Relaxed structures: Sb(0001) on N-ended Ta2N(11−21) (ε-Fe2N structure)

The metal film is strained to fit the substrate, and the learned potential PET-MAD placed it. DFT then relaxed the substrate's upper half and the film's two nearest planes, with the rest of the film rigid.

The strained film alone (42 Sb atoms), relaxed in r2SCAN+rVV10:
42
Lattice="7.2167 0 0 2.8489 14.1494 0 0 0 30.9506" pbc="T T F"
Sb 1.468 1.102 15.69
Sb 4.953 3.15 15.704
Sb 4.522 11.202 15.731
Sb 7.998 13.21 15.701
Sb 1.248 5.184 15.767
Sb 4.706 7.169 15.791
Sb 8.249 9.165 15.763
Sb 6.287 1.145 17.266
Sb 2.569 3.156 17.313
Sb 9.351 11.262 17.326
Sb 5.629 13.279 17.325
Sb 6.069 5.18 17.354
Sb 2.345 7.218 17.424
Sb 5.856 9.243 17.351
Sb 3.971 1.331 20.074
Sb 7.471 3.352 20.074
Sb 3.754 5.374 20.074
Sb 7.254 7.395 20.074
Sb 3.537 9.416 20.074
Sb 7.037 11.438 20.074
Sb 3.32 13.459 20.074
Sb 1.566 1.331 21.584
Sb 5.066 3.352 21.584
Sb 1.349 5.374 21.584
Sb 4.849 7.395 21.584
Sb 8.349 9.416 21.584
Sb 4.632 11.438 21.584
Sb 8.132 13.459 21.584
Sb 6.377 1.331 23.855
Sb 2.66 3.352 23.855
Sb 6.16 5.374 23.855
Sb 2.443 7.395 23.855
Sb 5.943 9.416 23.855
Sb 9.443 11.438 23.855
Sb 5.726 13.459 23.855
Sb 3.971 1.331 25.366
Sb 7.471 3.352 25.366
Sb 3.754 5.374 25.366
Sb 7.254 7.395 25.366
Sb 3.537 9.416 25.366
Sb 7.037 11.438 25.366
Sb 3.32 13.459 25.366

The substrate's slab alone (24 N and 48 Ta atoms), relaxed in r2SCAN+rVV10:
72
Lattice="7.2167 0 0 2.8489 14.1494 0 0 0 30.9506" pbc="T T F"
N 1.862 1.575 5.519
N 7.181 3.943 5.5
N 3.287 8.649 5.519
N 8.605 11.017 5.5
Ta 6.937 1.785 5.663
Ta 5.106 4.09 5.675
Ta 3.019 6.564 5.656
Ta 8.361 8.86 5.663
Ta 6.53 11.165 5.675
Ta 4.444 13.639 5.656
Ta 3.993 1.327 5.938
Ta 2.045 3.654 5.948
Ta 7.42 6.055 5.875
Ta 5.418 8.402 5.938
Ta 3.469 10.729 5.948
Ta 8.844 13.13 5.875
N 3.555 4.91 6.831
N 4.979 11.984 6.831
Ta 1.729 1.429 7.822
Ta 5.095 6.152 7.803
Ta 3.154 8.504 7.822
Ta 6.52 13.227 7.803
Ta 7.042 3.779 7.852
Ta 8.466 10.854 7.852
N 7.208 5.921 7.96
N 8.632 12.995 7.96
Ta 5.968 0.986 8.215
Ta 4.059 3.332 8.212
Ta 2.098 5.686 8.199
Ta 7.393 8.061 8.215
Ta 5.484 10.407 8.212
Ta 3.522 12.761 8.199
N 7.47 2.177 9.187
N 3.608 6.893 9.187
N 8.894 9.252 9.187
N 5.033 13.968 9.187
Ta 3.658 1.079 10.135
Ta 7.063 5.779 10.135
Ta 5.082 8.154 10.135
Ta 8.488 12.854 10.135
Ta 1.72 3.397 10.176
Ta 3.144 10.472 10.176
N 3.84 3.192 10.396
N 5.264 10.266 10.396
Ta 0.678 0.546 10.533
Ta 4.054 5.289 10.523
Ta 2.103 7.62 10.533
Ta 5.478 12.364 10.523
Ta 5.979 2.891 10.59
Ta 7.403 9.966 10.59
N 5.6 6.584 11.441
N 7.024 13.659 11.441
Ta 5.637 0.681 12.46
Ta 3.674 2.985 12.519
Ta 7.061 7.755 12.46
Ta 5.098 10.06 12.519
Ta 1.761 5.394 12.585
Ta 3.185 12.469 12.585
Ta 0.781 2.565 12.672
Ta 6.019 4.878 12.656
Ta 2.206 9.64 12.672
Ta 7.444 11.953 12.656
Ta 2.652 0.197 12.768
N 0.534 0.436 12.829
Ta 4.076 7.272 12.768
N 1.958 7.511 12.829
N 3.858 5.105 12.854
N 5.283 12.18 12.854
N 4.121 1.351 13.6
N 7.648 4.281 13.601
N 5.545 8.425 13.6
N 9.072 11.356 13.601

The strained film alone (42 Sb atoms), relaxed in r2SCAN+rVV10:
42
Lattice="7.2167 0 0 2.8489 14.1494 0 0 0 30.9506" pbc="T T F"
Sb 4.359 1.978 15.234
Sb 7.859 3.999 15.234
Sb 4.142 6.021 15.234
Sb 7.642 8.042 15.234
Sb 3.925 10.063 15.234
Sb 7.425 12.085 15.234
Sb 3.708 14.106 15.234
Sb 1.973 2.019 16.827
Sb 5.473 4.04 16.827
Sb 1.756 6.062 16.827
Sb 5.256 8.083 16.827
Sb 8.755 10.104 16.827
Sb 5.039 12.126 16.827
Sb 8.538 14.147 16.827
Sb 3.39 0.215 19.648
Sb 6.89 2.237 19.648
Sb 3.173 4.258 19.648
Sb 6.673 6.279 19.648
Sb 2.956 8.301 19.648
Sb 6.456 10.322 19.648
Sb 2.739 12.343 19.648
Sb 0.985 0.215 21.159
Sb 4.485 2.237 21.159
Sb 7.984 4.258 21.159
Sb 4.268 6.279 21.159
Sb 7.767 8.301 21.159
Sb 4.051 10.322 21.159
Sb 7.55 12.343 21.159
Sb 5.796 0.215 23.43
Sb 2.079 2.237 23.43
Sb 5.579 4.258 23.43
Sb 1.862 6.279 23.43
Sb 5.362 8.301 23.43
Sb 8.862 10.322 23.43
Sb 5.145 12.343 23.43
Sb 3.39 0.215 24.94
Sb 6.89 2.237 24.94
Sb 3.173 4.258 24.94
Sb 6.673 6.279 24.94
Sb 2.956 8.301 24.94
Sb 6.456 10.322 24.94
Sb 2.739 12.343 24.94
